Relaxed surfaces of Nd2BiO2 (I4/mmm)

Miller indices refer to the conventional cell with roughly a = 4.0 Å, c = 13.7 Å. A slab's termination, or an adsorbate's site, needn't be the most stable one. Unless it was free, the lattice is the bulk crystal's, which may come from another functional.

A (103) slab (5 Bi, 10 Nd and 10 O atoms), relaxed in r2SCAN+rVV10:
25
Lattice="3.993 0 0 -1.9965 9.1662 0 0 0 29.1219" pbc="T T F"
O 1.996 2.564 7.73
Nd 0 3.454 8.451
Bi 1.996 6.446 8.547
Nd 1.996 0.386 8.556
O 0 1.285 9.256
O 1.996 0.019 10.79
Nd 0 6.951 11.5
Nd 0 0.901 11.581
Bi 1.996 3.854 11.595
O 1.996 7.87 12.289
O 0 6.563 13.796
Bi 1.996 1.339 14.561
Nd 0 4.377 14.555
Nd 1.996 7.467 14.567
O 1.996 5.281 15.326
O 0 3.974 16.833
Nd 0 1.777 17.541
Bi 0 7.99 17.527
Nd 1.996 4.893 17.622
O 1.996 2.658 18.332
O 0 1.392 19.866
Nd 1.996 2.292 20.566
Bi 0 5.398 20.575
Nd 1.996 8.39 20.671
O 1.996 0.114 21.392

A (101) slab (8 Bi, 16 Nd and 16 O atoms), relaxed in r2SCAN+rVV10:
40
Lattice="7.4912 0 0 2.1283 7.6971 0 0 0 30.8691" pbc="T T F"
Bi 7.333 0.018 8.411
O 4.952 4.829 8.609
O 3.751 1.064 8.656
Nd 5.341 2.633 9.017
Nd 6.377 6.572 8.956
Nd 2.191 1.446 10.292
Nd 3.332 5.319 10.253
O 3.811 3.088 10.614
O 4.927 6.931 10.651
Bi 6.484 0.244 11.416
Bi 7.581 4.141 11.387
O 3.803 5.17 12.546
O 2.743 1.309 12.558
Nd 4.358 2.947 12.891
Nd 5.437 6.775 12.917
Nd 1.08 1.778 14.125
Nd 2.141 5.618 14.121
O 2.701 3.398 14.472
O 3.766 7.244 14.474
Bi 5.397 0.607 15.362
Bi 6.393 4.418 15.508
O 1.598 1.628 16.397
O 2.661 5.479 16.395
Nd 3.219 3.248 16.745
Nd 4.286 7.105 16.749
Nd 7.432 2.079 17.978
Nd 8.481 5.948 17.952
O 1.556 3.717 18.311
O 2.624 7.552 18.323
Bi 4.209 0.884 19.483
Bi 5.306 4.781 19.453
O 8.991 5.792 20.218
O 7.979 1.938 20.255
Nd 2.108 3.58 20.577
Nd 3.095 7.403 20.616
Nd 6.449 2.392 21.853
Nd 7.541 6.151 21.913
O 8.039 3.962 22.213
O 6.838 0.197 22.261
Bi 4.457 5.007 22.458

A (102) slab (12 Bi, 24 Nd and 24 O atoms), relaxed in r2SCAN+rVV10 with the first 26 atoms held:
60
Lattice="7.9859 0 0 0 16.0113 0 0 0 25.9025" pbc="T T F"
O 1.996 1.015 11.221
O 5.989 1.015 11.221
Bi 1.996 5.018 11.221
Bi 5.989 5.018 11.221
O 1.996 9.021 11.221
O 5.989 9.021 11.221
Nd 0 2.043 11.812
Nd 3.993 2.043 11.812
Nd 1.996 15.003 12.36
Nd 5.989 15.003 12.36
O 0 0.02 12.951
O 3.993 0.02 12.951
O 0 8.025 12.951
O 3.993 8.025 12.951
Bi 0 12.028 12.951
Bi 3.993 12.028 12.951
Nd 1.996 9.053 13.543
Nd 5.989 9.053 13.543
Nd 0 6.002 14.09
Nd 3.993 6.002 14.09
Bi 1.996 3.027 14.682
Bi 5.989 3.027 14.682
O 1.996 7.03 14.682
O 5.989 7.03 14.682
O 1.996 15.035 14.682
O 5.989 15.035 14.682
O 1.996 2.748 7.703
O 5.989 2.902 7.693
Nd 0.034 3.775 8.297
Nd 3.959 3.775 8.297
Bi 1.996 6.455 8.465
Nd 1.996 0.797 8.969
Nd 5.989 0.861 8.964
O 0.004 1.865 9.474
O 3.989 1.865 9.474
O 4.007 10.064 9.477
O 7.972 10.064 9.477
Bi 4.013 13.937 9.516
Bi 7.966 13.937 9.516
Nd 1.996 11.006 10.003
Nd 5.989 11.034 10.048
Nd 0.007 8.059 10.609
Nd 3.986 8.059 10.609
Nd 0.007 15.997 15.294
Nd 3.986 15.997 15.294
Nd 5.989 13.022 15.855
Nd 1.996 13.05 15.9
O 0.004 6.18 16.429
O 3.989 6.18 16.429
Bi 4.013 10.12 16.387
Bi 7.966 10.12 16.387
O 4.007 13.992 16.426
O 7.972 13.992 16.426
Nd 1.996 7.248 16.933
Nd 5.989 7.184 16.938
Bi 1.996 1.59 17.438
Nd 0.034 4.27 17.605
Nd 3.959 4.27 17.605
O 5.989 5.143 18.209
O 1.996 5.297 18.2

A (105) slab (12 Bi, 24 Nd and 24 O atoms), relaxed in r2SCAN+rVV10:
60
Lattice="3.993 0 0 0 24.3142 0 0 0 29.1941" pbc="T T F"
Bi 0 23.985 8.041
O 0 17.759 8.271
O 1.996 5.222 8.384
Nd 0 15.525 8.453
Nd 1.996 2.939 8.786
Nd 1.996 18.422 9.239
Nd 0 5.952 9.278
O 1.996 16.023 9.341
O 0 3.658 9.628
Bi 0 21.361 9.937
Bi 1.996 8.884 9.955
O 0 14.162 10.311
Nd 0 11.748 10.76
O 1.996 2.143 10.89
Nd 1.996 24.128 11.038
Nd 1.996 14.841 11.446
O 1.996 12.523 11.6
Nd 0 2.799 11.86
O 0 0.495 12.046
Bi 0 17.955 12.058
Bi 1.996 5.713 12.329
O 0 10.891 12.838
Nd 0 8.539 13.052
Nd 1.996 20.801 13.072
O 1.996 23.109 13.114
Nd 1.996 11.559 13.816
O 1.996 9.252 14.025
O 0 21.411 14.09
Nd 0 23.749 14.105
Bi 0 14.464 14.353
Bi 1.996 2.335 14.841
Nd 1.996 17.364 15.089
O 1.996 19.702 15.104
O 0 7.547 15.169
Nd 0 5.24 15.378
Nd 1.996 8.26 16.142
O 0 18.004 16.08
Nd 0 20.312 16.122
O 1.996 5.908 16.356
Bi 0 11.086 16.865
O 1.996 16.304 17.149
Bi 1.996 23.158 17.136
Nd 1.996 14 17.334
O 0 4.276 17.594
Nd 0 1.958 17.748
Nd 0 16.985 18.156
O 0 14.656 18.304
Nd 1.996 5.051 18.434
O 1.996 2.638 18.883
Bi 0 7.915 19.239
Bi 1.996 19.753 19.258
O 1.996 13.141 19.567
O 0 0.776 19.853
Nd 1.996 10.847 19.916
Nd 0 22.692 19.956
Nd 0 13.86 20.408
Nd 1.996 1.274 20.741
O 0 11.577 20.81
O 1.996 23.354 20.923
Bi 1.996 17.128 21.153
